Relaxed surfaces of ZnCdMo3O8 (P63mc)

Miller indices refer to the conventional cell with roughly a = 5.8 Å, c = 10.3 Å. A slab's termination, or an adsorbate's site, needn't be the most stable one. Unless it was free, the lattice is the bulk crystal's, which may come from another functional.

A (0001) slab (4 Cd, 12 Mo, 32 O and 4 Zn atoms), relaxed in r2SCAN+U with the first 26 atoms held:
52
Lattice="5.8179 0 0 -2.909 5.0385 0 0 0 34.738" pbc="T T F"
Zn 0 3.359 12.495
O 0 0 13.135
O 2.909 0.065 13.481
O 1.511 2.487 13.481
O 4.307 2.487 13.481
Mo 1.262 0.728 14.567
Mo 4.556 0.728 14.567
Mo 2.909 3.582 14.567
O 0 1.609 15.739
O 2.909 1.679 15.693
O -1.516 4.234 15.739
O 1.516 4.234 15.739
Cd 0 3.359 17.037
Zn 2.909 1.679 17.701
O 0 0 18.341
O -1.398 2.552 18.686
O 1.398 2.552 18.686
O 0 4.973 18.686
Mo 0 1.457 19.772
Mo -1.647 4.31 19.772
Mo 1.647 4.31 19.772
O 1.393 0.805 20.944
O 4.424 0.805 20.944
O 0 3.359 20.898
O 2.909 3.429 20.944
Cd 2.909 1.679 22.243
Zn 2.909 1.679 7.827
O 0 0 7.92
O -1.359 2.574 8.336
O 1.359 2.574 8.336
O 0 4.928 8.336
Mo 0 1.474 9.352
Mo -1.633 4.302 9.352
Mo 1.633 4.302 9.352
O 1.388 0.801 10.534
O 4.43 0.801 10.534
O 0 3.359 10.505
O 2.909 3.436 10.534
Cd 2.909 1.679 11.816
Zn 0 3.359 22.879
O 0 0 23.58
O 2.909 0.046 23.897
O 1.494 2.496 23.897
O 4.324 2.496 23.897
Mo 1.282 0.74 24.991
Mo 4.536 0.74 24.991
Mo 2.909 3.558 24.991
O 2.909 1.679 25.943
O 0 1.596 26.197
O -1.527 4.24 26.197
O 1.527 4.24 26.197
Cd 0 3.359 27.394

A (10-10) slab (6 Cd, 18 Mo, 48 O and 6 Zn atoms), relaxed in r2SCAN+U:
78
Lattice="5.8179 0 0 0 10.4108 0 0 0 29.6955" pbc="T T F"
O 0 5.999 7.227
O 2.909 6.241 7.488
O 1.457 2.709 7.731
O 4.361 2.709 7.731
Cd 2.909 4.195 8.129
Mo 1.192 7.121 8.281
Mo 4.626 7.121 8.281
Mo 0 2.31 8.632
O 0 8.632 8.688
O 2.909 8.389 8.996
Zn 2.909 10.308 9.386
O 1.422 0.989 9.897
O 4.396 0.989 9.897
O 1.492 6.157 9.873
O 4.326 6.157 9.873
O 0 3.217 10.6
O 2.909 3.292 10.559
Cd 0 9.825 10.605
Zn 0 5.143 10.795
Mo 2.909 7.294 10.93
Mo 1.658 2.148 11.53
Mo 4.16 2.148 11.53
O 1.501 8.476 11.505
O 4.317 8.476 11.505
O 2.909 0.746 12.316
O 0 1.084 12.259
O 2.909 5.918 12.428
O 0 6.278 12.426
O 1.507 3.37 13.064
O 4.311 3.37 13.064
Mo 1.644 7.366 13.107
Mo 4.174 7.366 13.107
Mo 2.909 2.218 13.724
O 2.909 8.583 13.918
Zn 0 0.124 13.971
Cd 0 4.631 14.027
O 0 8.517 14.022
O 1.392 6.317 14.837
O 4.426 6.317 14.837
O 1.517 1.111 14.859
O 4.301 1.111 14.859
O 2.909 3.312 15.673
Zn 2.909 5.329 15.725
Cd 2.909 9.837 15.668
O 0 3.377 15.778
Mo 0 7.424 15.971
Mo 1.265 2.161 16.589
Mo 4.553 2.161 16.589
O 1.402 8.575 16.632
O 4.416 8.575 16.632
O 0 0.712 17.268
O 2.909 1.072 17.27
O 0 5.951 17.379
O 2.909 6.29 17.436
O 1.408 3.271 18.191
O 4.41 3.271 18.191
Mo 1.251 7.353 18.166
Mo 4.567 7.353 18.166
Mo 0 2.089 18.765
Zn 2.909 10.349 18.9
Cd 2.909 4.619 19.091
O 2.909 8.422 19.096
O 0 8.497 19.137
O 1.417 0.952 19.823
O 4.401 0.952 19.823
O 1.487 6.194 19.799
O 4.331 6.194 19.799
Zn 0 5.103 20.31
O 0 3.183 20.7
O 2.909 3.426 21.007
Mo 2.909 7.516 21.064
Mo 1.717 1.916 21.414
Mo 4.101 1.916 21.414
Cd 0 9.4 21.567
O 1.452 7.914 21.964
O 4.366 7.914 21.964
O 0 1.036 22.208
O 2.909 0.793 22.468

A (10-13) slab (8 Cd, 24 Mo, 64 O and 8 Zn atoms), relaxed in r2SCAN+U with the first 45 atoms held:
104
Lattice="5.8179 0 0 2.909 18.3538 0 0 0 27.64" pbc="T T F"
O 5.818 17.53 11.577
O 2.909 3.393 11.778
O 5.818 3.477 11.776
Mo 2.909 1.188 11.93
O 1.511 8.522 11.88
O 4.307 8.522 11.88
O 2.909 17.672 11.899
Mo 2.909 10.04 12.153
O 4.302 11.242 12.749
O 7.333 11.242 12.749
O 5.818 6.278 13.006
Zn 5.818 14.4 12.955
Mo 4.556 17.742 13.169
Mo 7.08 17.742 13.169
O 1.516 1.315 13.265
O 4.302 1.315 13.265
O 2.909 6.528 13.254
O 4.307 15.678 13.272
O 7.329 15.678 13.272
Zn 2.909 4.532 13.432
Cd 5.818 2.772 13.838
Mo 1.262 7.69 13.772
Mo 4.556 7.69 13.772
O 2.909 9.112 14.16
O 5.818 9.08 14.238
Cd 5.818 11.258 14.314
O 2.909 13.38 14.435
O 2.909 17.597 14.636
O 5.818 17.681 14.634
O 1.398 4.372 14.738
O 4.42 4.372 14.738
O 5.818 13.522 14.757
Mo 2.909 15.392 14.788
Mo 5.818 5.89 15.011
O 1.393 7.092 15.607
O 4.424 7.092 15.607
Zn 2.909 10.251 15.813
O 2.909 2.129 15.864
Mo 4.171 13.592 16.027
Mo 7.465 13.592 16.027
O 5.818 2.378 16.111
O 4.42 11.528 16.13
O 7.216 11.528 16.13
O 4.302 15.52 16.123
O 7.333 15.52 16.123
O 5.818 14.777 7.284
O 2.909 15.072 7.415
O 5.818 17.538 8.024
Zn 2.909 13.264 8.098
Mo 4.502 16.064 8.213
Mo 7.133 16.064 8.213
Cd 2.909 1.263 8.608
O 2.909 17.351 8.581
O 5.818 3.556 8.675
O 4.443 12.789 9.025
O 7.193 12.789 9.025
O 2.909 3.404 9.083
O 5.818 7.382 9.16
Mo 5.818 5.504 9.343
Mo 5.818 14.169 9.287
O 4.449 15.517 9.967
O 7.187 15.517 9.967
O 2.909 10.381 10.142
Zn 5.818 0.19 10.17
O 1.501 1.453 10.342
O 4.317 1.453 10.342
Mo 1.28 3.532 10.317
Mo 4.538 3.532 10.317
O 5.818 10.711 10.391
O 1.471 5.512 10.47
O 4.347 5.512 10.47
Zn 5.818 8.741 10.541
Mo 4.198 11.801 10.899
Mo 7.438 11.801 10.899
Cd 2.909 7.032 10.997
O 2.909 13.207 11.307
O 5.818 13.268 11.273
Cd 2.909 15.357 11.549
Zn 5.818 0.4 16.499
Mo 1.641 3.504 16.702
Mo 4.176 3.504 16.702
Cd 5.818 16.976 16.8
O 5.818 4.959 16.992
O 2.909 4.902 17.173
Cd 2.909 7.048 17.229
O 5.818 9.288 17.208
O 5.818 13.368 17.36
O 1.586 0.192 17.536
O 4.232 0.192 17.536
O 2.909 13.619 17.516
O 2.909 9.43 17.621
Mo 5.818 11.302 17.661
Mo 2.909 1.618 17.762
Zn 5.818 6.29 18.314
O 1.506 2.821 18.45
O 4.312 2.821 18.45
O 1.419 7.444 18.843
O 4.399 7.444 18.843
Mo 4.614 9.325 18.815
Mo 7.022 9.325 18.815
O 4.456 11.343 19.061
O 7.18 11.343 19.061
Cd 2.909 12.701 19.383
O 5.818 9.3 20.29

A (10-12) slab (8 Cd, 24 Mo, 64 O and 8 Zn atoms), relaxed in r2SCAN+U with the first 36 atoms held:
104
Lattice="5.8179 0 0 0 14.489 0 0 0 29.0428" pbc="T T F"
Mo 1.647 5.984 12.017
Mo 4.171 5.984 12.017
O 0 7.454 12.117
O 2.909 7.438 12.2
Zn 0 2.821 12.307
O 1.393 14.123 12.778
O 4.424 14.123 12.778
Cd 2.909 1.176 13.052
Mo 1.262 12.215 13.064
Mo 4.556 12.215 13.064
Zn 0 8.897 13.514
O 1.511 2.922 13.619
O 4.307 2.922 13.619
Mo 2.909 4.464 13.588
O 1.511 10.212 13.572
O 4.307 10.212 13.572
O 1.516 5.76 13.934
O 4.302 5.76 13.934
O 0 12.445 14.512
O 2.909 12.363 14.531
Mo 2.909 10.231 15.114
O 0 0.944 15.165
O 2.909 8.189 15.165
O 2.909 1.238 15.359
Cd 0 6.084 15.466
O 0 8.392 15.453
Mo 1.262 2.48 15.638
Mo 4.556 2.48 15.638
O 2.909 3.95 15.737
O 0 3.934 15.82
Zn 2.909 13.805 15.927
O 1.516 10.619 16.398
O 4.302 10.619 16.398
Mo 1.647 8.711 16.685
Mo 4.171 8.711 16.685
Cd 0 12.16 16.672
O 2.909 4.779 7.564
O 2.909 0.912 7.826
O 0 8.057 7.925
O 2.909 8.357 7.981
O 0 10.881 8.007
Mo 2.909 2.947 8.104
O 0 0.782 8.279
Cd 0 13.037 8.269
Mo 1.357 9.508 8.534
Mo 4.461 9.508 8.534
Zn 2.909 6.377 8.596
O 2.909 10.903 8.645
O 1.419 3.18 9.206
O 4.399 3.18 9.206
Mo 1.623 1.204 9.437
Mo 4.195 1.204 9.437
Cd 0 4.807 9.354
O 1.404 6.5 9.944
O 4.414 6.5 9.944
O 1.406 13.648 9.904
O 4.412 13.648 9.904
Mo 0 7.985 9.974
Zn 2.909 12.374 9.961
O 1.37 9.392 10.38
O 4.448 9.392 10.38
O 0 1.346 10.924
O 2.909 1.397 10.882
O 2.909 4.448 11.54
O 0 11.691 11.537
Mo 0 13.729 11.503
O 0 4.763 11.673
Cd 2.909 9.576 11.938
O 2.909 11.888 11.856
Mo 0 0.932 17.182
Zn 2.909 5.421 17.157
O 1.39 6.725 17.17
O 4.428 6.725 17.17
O 1.395 13.927 17.204
O 4.423 13.927 17.204
O 1.392 2.246 17.549
O 4.426 2.246 17.549
O 0 8.858 18.133
O 2.909 8.918 18.132
O 0 4.701 18.669
O 2.909 11.894 18.7
Mo 0 6.762 18.766
O 0 12.212 18.894
O 2.909 4.888 19.039
Cd 2.909 2.531 19.142
O 0 0.394 19.327
Mo 1.645 13.433 19.281
Mo 4.173 13.433 19.281
O 2.909 0.395 19.505
Zn 0 10.303 19.596
O 1.405 7.047 20.062
O 4.413 7.047 20.062
Mo 1.203 5.056 20.236
Mo 4.615 5.056 20.236
Zn 0 1.996 20.349
Cd 2.909 8.58 20.36
O 1.427 3.207 20.648
O 4.391 3.207 20.648
Mo 2.909 11.679 20.644
O 1.573 10.323 20.709
O 4.245 10.323 20.709
O 1.505 13.028 21.09
O 4.313 13.028 21.09
O 0 5.315 21.687
